Relaxed point defects in Ga2PAs (Pmc21)

Each is one defect in a periodic cell, named by the atoms that it adds and removes. Nearby atoms may have rearranged, and its site needn't be the most stable one. Unless it was free, the lattice is the bulk crystal's, which may come from another functional.

One P vacancy (As12Ga24P11, charge -3), loosely relaxed in r2SCAN+rVV10:
47
Lattice="3.9025 -6.7652 6.4388 3.9025 -6.7652 -6.4388 7.805 6.7652 0" pbc="T T T"
As 5.833 -7.738 -4.037
P 7.902 -4.454 -4.013
As 5.626 -1.413 -3.989
As 9.776 -0.932 -3.994
Ga 3.913 -3.851 -3.895
Ga 9.807 -5.564 -3.246
Ga 5.802 -5.332 -3.232
Ga 7.807 -2.208 -3.233
Ga 11.705 -2.189 -3.167
Ga 9.799 1.491 -3.212
P 3.896 -2.283 -0.962
P 7.807 -8.908 -0.912
As 5.863 -5.608 -0.764
As 9.785 -5.606 -0.795
As 13.707 -5.534 -0.785
P 7.816 -2.246 -0.826
P 11.711 -2.219 -0.782
As 5.864 1.121 -0.821
As 9.755 1.179 -0.757
P 7.806 4.538 -0.807
Ga 5.8 -1.222 -0.07
Ga 9.761 -7.924 0.025
Ga 13.687 -7.859 -0.009
Ga 2.017 -1.163 -0.048
Ga 9.742 -1.137 -0.015
Ga 3.927 2.306 0.046
Ga 7.852 -11.026 0.12
Ga 5.867 -7.905 0.067
Ga 3.919 -4.376 0.085
Ga 7.812 -4.442 0.051
Ga 11.718 -4.425 0.076
Ga 7.799 2.339 0.052
P 3.919 -4.48 2.442
P 7.773 -4.532 2.421
P 11.576 -4.535 2.439
As 5.89 -1.118 2.384
As 9.74 -1.111 2.436
P 7.821 2.355 2.429
As 6.043 -8.138 2.49
Ga 9.665 -5.768 3.147
Ga 5.836 -5.73 3.16
Ga 11.719 -2.289 3.231
Ga 3.872 -2.215 3.204
Ga 9.757 1.233 3.204
Ga 7.802 -2.329 3.295
As 5.84 -5.577 5.623
P 7.833 -2.231 5.66

One P vacancy (As12Ga24P11, charge +1), loosely relaxed in r2SCAN+rVV10:
47
Lattice="3.9025 -6.7652 6.4388 3.9025 -6.7652 -6.4388 7.805 6.7652 0" pbc="T T T"
As 5.864 -7.934 -4.053
P 7.915 -4.399 -4.045
As 9.806 -0.925 -4.019
Ga 10.001 1.554 -3.365
Ga 9.82 -5.608 -3.261
Ga 3.725 -2.696 -3.261
Ga 11.658 -2.255 -3.175
Ga 7.836 -2.181 -3.165
Ga 6.255 -5.743 -3.126
P 3.889 -2.314 -0.869
As 9.775 1.182 -0.887
P 7.791 -8.993 -0.775
As 5.84 -5.604 -0.768
As 9.751 -5.645 -0.812
As 13.579 -5.638 -0.795
P 7.816 -2.254 -0.806
P 11.685 -2.249 -0.811
As 5.86 1.112 -0.812
P 7.783 4.508 -0.827
Ga 7.74 -11.226 -0.144
Ga 1.955 -1.209 -0.086
Ga 5.836 -1.205 -0.073
Ga 9.751 -1.119 -0.068
Ga 5.812 -7.931 -0.015
Ga 9.779 -7.949 -0.001
Ga 13.663 -7.947 -0.006
Ga 7.824 -4.448 0.047
Ga 3.935 2.313 0.023
Ga 7.819 2.31 0.004
Ga 3.853 -4.444 0.088
Ga 11.651 -4.427 0.064
As 9.637 -8.074 2.432
As 5.822 -7.957 2.421
P 3.919 -4.525 2.44
P 7.812 -4.513 2.42
P 11.681 -4.514 2.41
As 5.832 -1.157 2.391
As 9.709 -1.09 2.39
P 7.829 2.311 2.395
Ga 9.728 -5.693 3.188
Ga 5.878 -5.62 3.192
Ga 11.622 -2.302 3.234
Ga 9.75 1.203 3.187
Ga 3.918 -2.336 3.282
Ga 7.793 -2.305 3.257
P 7.813 -2.26 5.629
As 5.86 -5.628 5.683

One P vacancy (As12Ga24P11, charge -1), loosely relaxed in r2SCAN+rVV10:
47
Lattice="3.9025 -6.7652 6.4388 3.9025 -6.7652 -6.4388 7.805 6.7652 0" pbc="T T T"
P 7.889 -4.416 -4.058
As 5.884 -7.884 -4.03
As 9.795 -0.867 -4
Ga 5.691 -5.394 -3.708
Ga 9.774 -5.6 -3.265
Ga 9.901 1.663 -3.261
Ga 3.566 -2.816 -3.239
Ga 7.827 -2.188 -3.212
Ga 11.667 -2.222 -3.202
As 5.812 -5.605 -1.032
P 3.9 -2.356 -0.863
As 9.786 -5.655 -0.812
P 7.822 -2.261 -0.828
P 11.699 -2.265 -0.817
As 5.907 1.107 -0.823
As 9.783 1.161 -0.818
P 7.798 4.504 -0.814
P 7.834 -9.149 -0.684
As 13.805 -5.556 -0.673
Ga 5.863 -7.915 -0.103
Ga 7.774 -4.49 -0.054
Ga 5.833 -1.22 -0.078
Ga 9.764 -7.967 0.002
Ga 13.677 -7.895 -0.004
Ga 1.994 -1.239 -0.049
Ga 9.759 -1.151 -0.044
Ga 3.996 2.313 0.019
Ga 7.848 2.306 0.048
Ga 3.942 -4.504 0.08
Ga 11.737 -4.462 0.056
Ga 8.093 -11.346 0.457
As 9.576 -8.114 2.443
As 5.797 -7.925 2.372
P 3.932 -4.511 2.438
P 7.779 -4.524 2.364
P 11.604 -4.506 2.412
As 5.824 -1.159 2.401
As 9.691 -1.062 2.42
P 7.829 2.31 2.435
Ga 9.677 -5.715 3.162
Ga 5.866 -5.625 3.182
Ga 7.785 -2.315 3.248
Ga 11.607 -2.283 3.234
Ga 3.905 -2.338 3.347
Ga 9.782 1.243 3.271
As 5.963 -5.676 5.607
P 7.835 -2.249 5.624

One P vacancy (As12Ga24P11, charge +2, atomic moments summing to 0.4 μB), relaxed in r2SCAN+rVV10:
47
Lattice="3.9025 -6.7652 6.4388 3.9025 -6.7652 -6.4388 7.805 6.7652 0" pbc="T T T"
As 5.841 -7.93 -4.051
P 7.872 -4.443 -4.058
As 9.791 -1.13 -4.06
Ga 9.788 -5.61 -3.257
Ga 11.7 -2.312 -3.152
Ga 9.527 1.092 -3.178
Ga 6.174 -5.728 -3.147
Ga 3.892 -2.251 -3.148
Ga 7.824 -2.271 -3.147
P 7.813 -8.965 -0.804
As 5.85 -5.605 -0.775
As 9.755 -5.618 -0.822
As 13.607 -5.636 -0.799
P 3.912 -2.261 -0.808
P 7.814 -2.252 -0.8
P 11.698 -2.25 -0.806
As 5.868 1.139 -0.813
As 9.765 1.156 -0.788
P 7.805 4.502 -0.818
Ga 7.801 -11.215 -0.313
Ga 13.664 -7.953 -0.06
Ga 1.945 -1.192 -0.059
Ga 5.829 -7.934 -0.043
Ga 9.795 -7.917 -0.047
Ga 7.825 -4.441 0.043
Ga 11.678 -4.433 0.035
Ga 5.867 -1.163 -0.043
Ga 9.757 -1.166 -0.031
Ga 3.939 2.329 0.019
Ga 7.804 2.322 0.041
Ga 3.899 -4.432 0.062
As 5.831 -7.94 2.394
As 9.763 -7.949 2.391
P 3.901 -4.511 2.421
P 7.793 -4.505 2.405
P 11.639 -4.481 2.391
As 5.855 -1.145 2.396
As 9.741 -1.128 2.409
P 7.814 2.276 2.408
Ga 5.865 -5.605 3.17
Ga 9.706 -5.625 3.197
Ga 9.746 1.175 3.173
Ga 3.925 -2.306 3.255
Ga 7.8 -2.311 3.252
Ga 11.673 -2.297 3.267
As 5.904 -5.642 5.642
P 7.813 -2.258 5.61

One P vacancy (As12Ga24P11, charge -2, atomic moments summing to 0.6 μB), loosely relaxed in r2SCAN+rVV10:
47
Lattice="3.9025 -6.7652 6.4388 3.9025 -6.7652 -6.4388 7.805 6.7652 0" pbc="T T T"
As 5.859 -7.75 -4.046
P 7.916 -4.421 -4.036
As 9.802 -0.89 -4.004
Ga 3.844 -3.396 -3.483
Ga 5.751 -5.264 -3.378
Ga 9.796 -5.58 -3.269
Ga 9.814 1.568 -3.258
Ga 7.843 -2.187 -3.23
Ga 11.709 -2.188 -3.19
P 3.908 -2.375 -0.974
P 7.811 -9.008 -0.813
As 5.846 -5.625 -0.846
As 9.779 -5.635 -0.815
P 7.828 -2.269 -0.833
P 11.709 -2.237 -0.8
As 5.867 1.103 -0.826
As 9.757 1.16 -0.794
P 7.804 4.513 -0.813
As 13.728 -5.545 -0.747
Ga 2.02 -1.209 -0.081
Ga 5.818 -1.245 -0.107
Ga 5.859 -7.914 0.018
Ga 9.771 -7.947 0.001
Ga 13.688 -7.875 -0.014
Ga 7.795 -4.477 0.015
Ga 9.749 -1.148 -0.031
Ga 3.945 2.304 0.037
Ga 7.812 2.312 0.045
Ga 3.919 -4.46 0.094
Ga 11.709 -4.441 0.055
Ga 7.891 -11.138 0.291
As 9.582 -8.132 2.433
P 3.92 -4.491 2.447
P 7.763 -4.531 2.402
P 11.565 -4.522 2.415
As 5.857 -1.143 2.371
As 9.73 -1.091 2.425
P 7.826 2.345 2.425
As 5.973 -8.077 2.461
Ga 5.838 -5.69 3.185
Ga 9.66 -5.736 3.154
Ga 11.682 -2.292 3.231
Ga 9.762 1.238 3.221
Ga 3.872 -2.253 3.26
Ga 7.795 -2.322 3.265
P 7.839 -2.246 5.637
As 5.86 -5.612 5.652

One P vacancy (As12Ga24P11, charge -4, atomic moments summing to 0.5 μB), loosely relaxed in r2SCAN+rVV10:
47
Lattice="3.9025 -6.7652 6.4388 3.9025 -6.7652 -6.4388 7.805 6.7652 0" pbc="T T T"
As 5.824 -7.74 -4.015
P 7.844 -4.481 -4.006
As 9.742 -1.001 -3.997
Ga 3.878 -3.777 -3.86
Ga 5.699 -5.334 -3.265
Ga 9.87 1.426 -3.286
Ga 9.775 -5.555 -3.244
Ga 7.758 -2.232 -3.242
Ga 11.703 -2.205 -3.174
P 7.82 -8.953 -0.899
P 3.901 -2.257 -0.931
As 5.856 -5.607 -0.771
As 9.775 -5.595 -0.789
As 13.707 -5.546 -0.798
P 7.805 -2.234 -0.823
P 11.721 -2.215 -0.785
As 5.863 1.144 -0.823
As 9.76 1.182 -0.788
P 7.825 4.548 -0.808
Ga 9.752 -7.919 0.04
Ga 13.688 -7.87 -0.013
Ga 5.796 -1.194 -0.048
Ga 2.03 -1.146 -0.022
Ga 9.745 -1.129 -0.025
Ga 3.907 2.303 0.049
Ga 7.807 2.341 0.042
Ga 5.896 -7.91 0.07
Ga 3.914 -4.367 0.084
Ga 7.798 -4.429 0.061
Ga 11.724 -4.422 0.075
Ga 7.86 -11.089 0.178
P 3.911 -4.475 2.441
P 7.776 -4.525 2.431
P 11.634 -4.504 2.437
As 5.883 -1.112 2.405
As 9.763 -1.121 2.431
P 7.808 2.338 2.424
As 6.13 -8.162 2.497
As 9.512 -8.099 2.472
Ga 5.827 -5.757 3.123
Ga 9.722 -5.719 3.128
Ga 11.779 -2.27 3.223
Ga 3.856 -2.23 3.212
Ga 9.753 1.222 3.194
Ga 7.806 -2.327 3.294
As 5.839 -5.586 5.594
P 7.827 -2.231 5.664

One As vacancy (As11Ga24P12, charge -3), relaxed in r2SCAN+rVV10:
47
Lattice="3.9025 -6.7652 6.4388 3.9025 -6.7652 -6.4388 7.805 6.7652 0" pbc="T T T"
P 7.795 -4.547 -4.078
As 5.827 -7.934 -4.016
P 3.927 -4.365 -4.002
As 9.575 -1.17 -4.01
Ga 7.177 -2.28 -3.491
Ga 5.817 -5.601 -3.305
Ga 9.75 1.205 -3.319
Ga 9.728 -5.575 -3.233
Ga 11.611 -2.299 -3.192
Ga 4.513 -1.982 -3.141
As 5.856 1.093 -0.961
P 7.756 -2.232 -0.942
As 5.861 -5.61 -0.824
As 9.769 -5.628 -0.804
As 13.685 -5.59 -0.799
P 3.938 -2.24 -0.776
P 11.733 -2.235 -0.806
As 9.77 1.162 -0.833
P 7.831 4.503 -0.819
P 7.944 -8.94 -0.697
Ga 9.714 -1.177 -0.097
Ga 5.91 -7.922 -0.004
Ga 13.686 -7.935 -0.022
Ga 7.817 -4.388 0.002
Ga 1.985 -1.168 -0.035
Ga 5.882 -1.143 0.021
Ga 3.969 2.291 -0.012
Ga 7.765 2.279 -0.01
Ga 7.844 -11.162 0.071
Ga 3.912 -4.431 0.053
Ga 11.7 -4.435 0.056
Ga 9.966 -7.845 0.492
As 6.018 -7.991 2.446
P 11.583 -4.624 2.414
P 3.876 -4.483 2.435
P 7.751 -4.496 2.379
As 9.786 -1.154 2.387
P 7.777 2.253 2.392
As 5.891 -1.128 2.451
Ga 9.472 -6.165 2.868
Ga 5.818 -5.639 3.13
Ga 11.753 -2.384 3.224
Ga 9.736 1.172 3.184
Ga 3.934 -2.273 3.345
Ga 7.837 -2.338 3.291
As 5.862 -5.613 5.607
P 7.834 -2.239 5.632

One As vacancy (As11Ga24P12, charge +1), loosely relaxed in r2SCAN+rVV10:
47
Lattice="3.9025 -6.7652 6.4388 3.9025 -6.7652 -6.4388 7.805 6.7652 0" pbc="T T T"
As 5.812 -7.984 -4.046
P 3.952 -4.518 -4.032
P 7.747 -4.487 -4.012
As 9.532 -1.154 -4
Ga 5.853 -5.683 -3.289
Ga 9.727 -5.555 -3.248
Ga 4.407 -2.296 -3.212
Ga 11.585 -2.308 -3.185
Ga 7.294 -2.248 -3.227
Ga 9.779 1.169 -3.246
P 7.782 -9.072 -0.804
As 5.855 -5.652 -0.833
As 9.757 -5.58 -0.768
As 13.669 -5.621 -0.819
P 3.955 -2.277 -0.837
P 7.767 -2.247 -0.846
P 11.701 -2.245 -0.812
As 5.853 1.131 -0.77
As 9.762 1.152 -0.808
P 7.805 4.508 -0.799
Ga 9.758 -7.948 -0.403
Ga 1.986 -1.202 -0.067
Ga 9.735 -1.165 -0.063
Ga 5.856 -7.931 -0.009
Ga 13.67 -7.909 0.004
Ga 3.924 -4.464 0.021
Ga 7.761 -4.433 0.004
Ga 11.743 -4.432 0.028
Ga 5.855 -1.208 0.021
Ga 7.823 2.317 0.046
Ga 7.836 -11.272 0.057
Ga 3.869 2.271 0.07
As 6.097 -7.969 2.427
P 3.917 -4.534 2.395
P 7.767 -4.482 2.381
P 11.746 -4.49 2.395
As 5.826 -1.124 2.445
As 9.804 -1.146 2.401
P 7.786 2.258 2.415
Ga 5.855 -5.653 3.168
Ga 3.878 -2.354 3.25
Ga 9.755 1.171 3.171
Ga 9.755 -5.247 3.308
Ga 7.823 -2.271 3.254
Ga 11.814 -2.273 3.274
As 5.861 -5.655 5.609
P 7.846 -2.295 5.643

One As vacancy (As11Ga24P12, charge -1), loosely relaxed in r2SCAN+rVV10:
47
Lattice="3.9025 -6.7652 6.4388 3.9025 -6.7652 -6.4388 7.805 6.7652 0" pbc="T T T"
P 7.77 -4.557 -4.072
As 5.824 -8.027 -4.018
P 3.927 -4.588 -4.039
As 9.475 -1.2 -3.994
Ga 5.858 -5.715 -3.298
Ga 9.728 -5.565 -3.262
Ga 9.73 1.138 -3.276
Ga 4.473 -2.41 -3.174
Ga 7.203 -2.378 -3.192
Ga 11.559 -2.325 -3.204
As 5.835 1.092 -1.042
As 5.875 -5.62 -0.824
As 13.681 -5.581 -0.832
As 9.756 -5.478 -0.838
P 3.952 -2.264 -0.809
P 7.755 -2.196 -0.83
P 11.729 -2.203 -0.824
As 9.779 1.17 -0.817
P 7.79 4.515 -0.803
P 7.916 -8.944 -0.683
P 11.624 -8.933 -0.697
Ga 1.976 -1.193 -0.052
Ga 9.743 -1.149 -0.06
Ga 7.754 2.273 -0.061
Ga 7.847 -11.194 0.046
Ga 5.899 -7.919 -0.001
Ga 13.64 -7.904 -0.005
Ga 7.772 -4.36 0.039
Ga 11.75 -4.384 0.02
Ga 5.84 -1.109 0.01
Ga 3.93 2.308 -0.03
Ga 3.936 -4.439 0.058
Ga 9.754 -7.623 0.334
P 7.759 2.241 2.349
As 6.126 -7.998 2.449
P 3.929 -4.512 2.44
P 7.801 -4.472 2.406
P 11.709 -4.504 2.374
As 5.85 -1.112 2.445
As 9.793 -1.145 2.412
Ga 9.742 -5.896 2.714
Ga 5.891 -5.657 3.15
Ga 9.746 1.184 3.15
Ga 7.808 -2.277 3.333
Ga 11.805 -2.303 3.259
Ga 3.942 -2.315 3.352
As 5.859 -5.636 5.607

One As vacancy (As11Ga24P12, charge -2, atomic moments summing to 0.6 μB), loosely relaxed in r2SCAN+rVV10:
47
Lattice="3.9025 -6.7652 6.4388 3.9025 -6.7652 -6.4388 7.805 6.7652 0" pbc="T T T"
P 7.776 -4.546 -4.071
As 5.819 -7.987 -4.024
P 3.931 -4.497 -4.03
As 9.505 -1.179 -4.003
Ga 5.842 -5.671 -3.302
Ga 7.18 -2.334 -3.3
Ga 9.734 1.178 -3.303
Ga 9.723 -5.568 -3.242
Ga 4.497 -2.26 -3.163
Ga 11.572 -2.309 -3.197
As 5.843 1.106 -0.983
P 7.756 -2.212 -0.875
As 5.866 -5.617 -0.825
As 9.755 -5.567 -0.816
As 13.673 -5.586 -0.816
P 3.947 -2.252 -0.791
P 11.728 -2.218 -0.815
As 9.769 1.174 -0.83
P 7.807 4.514 -0.808
P 7.919 -8.951 -0.708
Ga 9.733 -1.152 -0.081
Ga 7.837 -11.181 0.045
Ga 5.906 -7.924 -0.005
Ga 13.652 -7.92 -0.017
Ga 7.793 -4.379 0.022
Ga 11.712 -4.41 0.036
Ga 1.978 -1.176 -0.049
Ga 5.859 -1.118 0.019
Ga 3.947 2.31 -0.015
Ga 7.759 2.283 -0.025
Ga 3.923 -4.437 0.053
Ga 9.847 -7.758 0.407
As 6.099 -7.986 2.448
P 3.915 -4.505 2.432
P 7.793 -4.478 2.391
P 11.646 -4.547 2.393
As 5.867 -1.116 2.447
As 9.8 -1.139 2.396
P 7.767 2.25 2.378
Ga 9.644 -6.018 2.807
Ga 5.879 -5.64 3.144
Ga 11.791 -2.335 3.244
Ga 9.746 1.184 3.167
Ga 3.934 -2.302 3.336
Ga 7.83 -2.303 3.299
As 5.862 -5.62 5.609
P 7.777 -2.206 5.67

One As vacancy (As11Ga24P12, charge -4, atomic moments summing to 0.6 μB), relaxed in r2SCAN+rVV10:
47
Lattice="3.9025 -6.7652 6.4388 3.9025 -6.7652 -6.4388 7.805 6.7652 0" pbc="T T T"
As 5.834 -7.924 -4.031
P 7.787 -4.466 -4.045
P 3.922 -4.394 -4.009
As 9.598 -1.178 -4.007
Ga 7.165 -2.135 -3.457
Ga 5.84 -5.584 -3.309
Ga 4.505 -1.991 -3.268
Ga 9.761 1.189 -3.339
Ga 9.705 -5.564 -3.229
Ga 11.625 -2.286 -3.198
P 7.77 -2.232 -0.9
As 5.859 1.112 -0.925
As 9.76 -5.663 -0.794
As 5.868 -5.607 -0.826
As 13.673 -5.601 -0.804
P 3.943 -2.231 -0.825
P 11.717 -2.237 -0.807
As 9.766 1.16 -0.841
P 7.829 4.509 -0.82
P 7.895 -8.966 -0.745
Ga 1.995 -1.167 -0.052
Ga 9.711 -1.173 -0.069
Ga 5.892 -7.927 -0.011
Ga 13.671 -7.943 -0.02
Ga 3.911 -4.416 0.024
Ga 7.834 -4.393 0.029
Ga 5.877 -1.142 0.027
Ga 3.971 2.309 0.022
Ga 7.769 2.287 0.007
Ga 7.827 -11.175 0.064
Ga 11.681 -4.446 0.053
Ga 9.869 -7.913 0.552
As 5.99 -7.971 2.438
P 11.61 -4.598 2.415
P 3.889 -4.497 2.408
P 7.819 -4.538 2.4
As 9.775 -1.161 2.403
P 7.786 2.256 2.403
As 5.874 -1.133 2.46
Ga 9.603 -6.243 2.896
Ga 5.852 -5.624 3.124
Ga 11.761 -2.371 3.218
Ga 9.746 1.165 3.179
Ga 7.821 -2.365 3.292
Ga 3.91 -2.298 3.323
As 5.866 -5.602 5.605
P 7.808 -2.234 5.639

One Ga vacancy (As12Ga23P12, charge -3), loosely relaxed in r2SCAN+rVV10:
47
Lattice="3.9025 -6.7652 6.4388 3.9025 -6.7652 -6.4388 7.805 6.7652 0" pbc="T T T"
As 5.86 -7.929 -4.042
P 3.902 -4.5 -4.027
P 7.821 -4.509 -4.03
As 9.743 -1.151 -4.027
Ga 9.749 -5.715 -3.267
Ga 5.865 -5.608 -3.267
Ga 11.708 -2.326 -3.19
Ga 9.758 1.167 -3.24
Ga 3.892 -2.314 -3.084
Ga 7.805 -2.336 -3.079
P 7.807 -9.019 -0.809
As 5.861 -5.584 -0.804
As 9.747 -5.616 -0.805
As 13.662 -5.613 -0.825
P 11.715 -2.255 -0.812
P 4.035 -2.153 -0.756
As 9.761 1.151 -0.795
P 7.795 4.5 -0.811
P 7.668 -2.14 -0.749
As 5.865 0.862 -0.718
Ga 2.007 -1.229 -0.084
Ga 9.697 -1.21 -0.089
Ga 7.824 -11.217 0.039
Ga 5.859 -7.906 -0.046
Ga 9.764 -7.932 -0.003
Ga 13.651 -7.935 -0.046
Ga 11.703 -4.455 0.043
Ga 3.887 -4.348 -0.001
Ga 7.824 -4.338 0.019
Ga 4.017 2.265 0.004
Ga 7.707 2.264 -0.017
As 5.849 -1.158 2.157
As 5.855 -7.912 2.407
As 9.756 -7.917 2.423
P 3.899 -4.479 2.4
P 7.815 -4.492 2.415
P 11.699 -4.511 2.417
As 9.731 -1.156 2.392
P 7.78 2.247 2.394
Ga 9.753 1.173 3.141
Ga 5.85 -5.582 3.171
Ga 3.99 -2.253 3.248
Ga 9.741 -5.595 3.295
Ga 7.7 -2.26 3.256
Ga 11.688 -2.3 3.256
As 5.872 -5.625 5.633
P 7.803 -2.271 5.633

One Ga vacancy (As12Ga23P12, charge -2, atomic moments summing to 0.6 μB), loosely relaxed in r2SCAN+rVV10:
47
Lattice="3.9025 -6.7652 6.4388 3.9025 -6.7652 -6.4388 7.805 6.7652 0" pbc="T T T"
As 5.848 -7.92 -4.04
P 3.897 -4.487 -4.021
P 7.818 -4.509 -4.03
As 9.744 -1.15 -4.026
Ga 9.742 -5.712 -3.265
Ga 5.857 -5.595 -3.269
Ga 11.702 -2.321 -3.181
Ga 9.756 1.173 -3.239
Ga 3.888 -2.289 -3.102
Ga 7.81 -2.329 -3.075
P 7.807 -9.014 -0.817
As 5.876 -5.578 -0.811
As 9.752 -5.618 -0.811
As 13.671 -5.627 -0.823
P 11.729 -2.266 -0.808
P 4.01 -2.13 -0.769
As 9.796 1.155 -0.796
P 7.781 4.453 -0.811
P 7.677 -2.117 -0.748
As 5.849 0.878 -0.744
Ga 1.976 -1.231 -0.069
Ga 9.725 -1.225 -0.076
Ga 7.818 -11.21 0.047
Ga 13.655 -7.95 -0.04
Ga 5.866 -7.905 -0.043
Ga 9.767 -7.943 -0.008
Ga 11.714 -4.475 0.047
Ga 3.932 -4.344 0.022
Ga 7.834 -4.337 0.022
Ga 7.752 2.218 0.02
Ga 3.98 2.253 0.016
As 5.841 -1.157 2.124
As 5.844 -7.906 2.407
As 9.762 -7.922 2.413
P 3.9 -4.468 2.403
P 7.807 -4.486 2.41
P 11.697 -4.516 2.421
As 9.738 -1.153 2.395
P 7.784 2.24 2.406
Ga 5.842 -5.573 3.171
Ga 3.978 -2.236 3.245
Ga 7.697 -2.247 3.244
Ga 9.757 1.174 3.151
Ga 9.729 -5.601 3.266
Ga 11.684 -2.306 3.259
As 5.847 -5.632 5.63
P 7.807 -2.279 5.62

One interstitial P atom (As12Ga24P13, charge +1), loosely relaxed in r2SCAN+rVV10:
49
Lattice="3.9025 -6.7652 6.4388 3.9025 -6.7652 -6.4388 7.805 6.7652 0" pbc="T T T"
As 5.899 -7.886 -4.1
P 3.882 -4.492 -4.062
As 9.757 -1.137 -3.982
P 7.76 -4.494 -3.944
Ga 11.785 -2.329 -3.353
Ga 5.796 -5.607 -3.261
Ga 9.727 1.227 -3.337
Ga 9.691 -5.607 -3.195
Ga 3.875 -2.319 -3.174
Ga 7.81 -2.291 -3.085
P 12.197 -2.44 -1.049
As 9.763 1.278 -0.897
P 7.949 -9.047 -0.794
As 5.735 -5.725 -0.826
As 13.616 -5.659 -0.813
As 9.68 -5.621 -0.767
P 3.893 -2.262 -0.822
As 5.776 1.146 -0.8
P 7.816 4.452 -0.796
P 11.717 -9.057 -0.684
P 7.587 -2.349 -0.671
Ga 10.535 -0.934 -0.602
Ga 1.955 -1.187 -0.082
Ga 7.774 -11.243 0.019
Ga 6.055 -7.976 -0.005
Ga 13.688 -7.968 -0.014
Ga 9.823 -7.922 0.043
Ga 11.63 -4.445 0.038
Ga 7.728 2.243 0.046
Ga 7.626 -4.588 0.068
Ga 3.9 -4.408 0.072
Ga 5.735 -1.118 0.052
Ga 3.848 2.289 0.134
P 9.355 -2.374 0.644
As 5.805 -7.94 2.417
P 3.865 -4.505 2.423
P 7.707 -4.528 2.439
P 11.637 -4.509 2.394
P 7.727 2.223 2.384
As 9.742 -7.909 2.478
As 5.809 -1.143 2.472
As 9.59 -1.166 2.601
Ga 5.793 -5.634 3.213
Ga 9.676 -5.592 3.189
Ga 9.697 1.233 3.174
Ga 3.871 -2.312 3.295
Ga 11.647 -2.34 3.275
Ga 7.662 -2.377 3.43
As 5.826 -5.64 5.643

One interstitial P atom (As12Ga24P13, charge +3), loosely relaxed in r2SCAN+rVV10:
49
Lattice="3.9025 -6.7652 6.4388 3.9025 -6.7652 -6.4388 7.805 6.7652 0" pbc="T T T"
As 5.888 -7.923 -4.07
As 9.716 -1.176 -4.055
P 3.896 -4.527 -4.038
P 7.752 -4.508 -4.023
Ga 9.752 1.148 -3.278
Ga 5.82 -5.612 -3.246
Ga 9.646 -5.568 -3.181
Ga 3.888 -2.341 -3.213
Ga 7.771 -2.323 -3.155
Ga 11.709 -2.195 -3.181
P 3.835 -2.311 -0.86
P 7.802 4.628 -0.863
P 7.83 -9.035 -0.795
As 5.852 -5.628 -0.827
As 9.758 -5.631 -0.782
As 13.674 -5.609 -0.789
P 7.793 -2.285 -0.79
P 11.774 -2.305 -0.849
As 5.838 1.137 -0.782
As 9.755 1.124 -0.801
Ga 5.89 -7.923 -0.07
Ga 13.632 -7.911 -0.052
Ga 9.83 -1.256 -0.126
Ga 5.754 -1.25 -0.117
Ga 1.98 -1.13 -0.069
Ga 7.802 2.464 -0.104
Ga 7.837 -11.231 0.048
Ga 9.769 -7.942 -0.027
Ga 3.914 -4.476 0.033
Ga 11.714 -4.478 0.042
Ga 7.793 -4.478 0.058
Ga 3.896 2.329 0.071
P 7.811 0.125 1.294
P 7.822 2.156 2.338
As 5.86 -7.905 2.365
As 9.746 -7.929 2.411
P 3.98 -4.496 2.384
P 7.815 -4.543 2.415
P 11.687 -4.527 2.399
As 5.887 -1.138 2.369
As 9.732 -1.123 2.374
Ga 5.882 -5.621 3.198
Ga 9.76 -5.634 3.186
Ga 11.809 -2.357 3.244
Ga 3.831 -2.371 3.32
Ga 7.811 -2.395 3.313
Ga 9.88 1.224 3.25
As 5.881 -5.604 5.621
P 7.812 -2.261 5.647

One interstitial P atom (As12Ga24P13, charge -1), loosely relaxed in r2SCAN+rVV10:
49
Lattice="3.9025 -6.7652 6.4388 3.9025 -6.7652 -6.4388 7.805 6.7652 0" pbc="T T T"
P 3.625 -5.487 -4.578
P 4.992 -3.881 -4.149
As 5.89 -7.793 -3.974
P 8.077 -4.546 -3.981
As 9.654 -1.191 -4.009
Ga 9.579 1.161 -3.287
Ga 9.992 -5.569 -3.233
Ga 7.762 -2.375 -3.173
Ga 11.714 -2.203 -3.205
Ga 6.184 -5.519 -3.067
Ga 4.003 -2.154 -3.042
As 13.461 -5.679 -1.019
As 9.749 1.199 -0.85
P 7.793 -9.041 -0.8
As 9.747 -5.633 -0.798
P 7.792 -2.254 -0.811
P 11.704 -2.23 -0.836
As 5.839 1.201 -0.786
P 7.794 4.583 -0.795
As 5.875 -5.62 -0.697
P 3.902 -2.178 -0.712
Ga 7.606 -11.314 -0.215
Ga 9.749 -1.14 -0.093
Ga 5.862 -7.958 -0.01
Ga 9.734 -7.956 0.045
Ga 13.619 -7.9 -0.013
Ga 3.903 -4.404 0.036
Ga 11.669 -4.423 0.027
Ga 1.923 -1.072 0.025
Ga 5.89 -1.114 0
Ga 7.792 2.375 0.009
Ga 7.834 -4.426 0.078
Ga 3.849 2.32 0.122
P 7.911 2.374 2.347
As 5.913 -7.924 2.426
P 3.961 -4.488 2.403
P 7.844 -4.463 2.428
P 11.67 -4.371 2.395
As 5.908 -1.112 2.444
As 9.76 -1.127 2.352
As 9.831 -7.727 2.472
Ga 9.775 1.19 3.029
Ga 5.921 -5.598 3.153
Ga 9.802 -5.463 3.222
Ga 3.907 -2.274 3.265
Ga 7.827 -2.292 3.304
Ga 11.725 -2.202 3.281
As 5.837 -5.584 5.578
P 7.78 -2.27 5.675
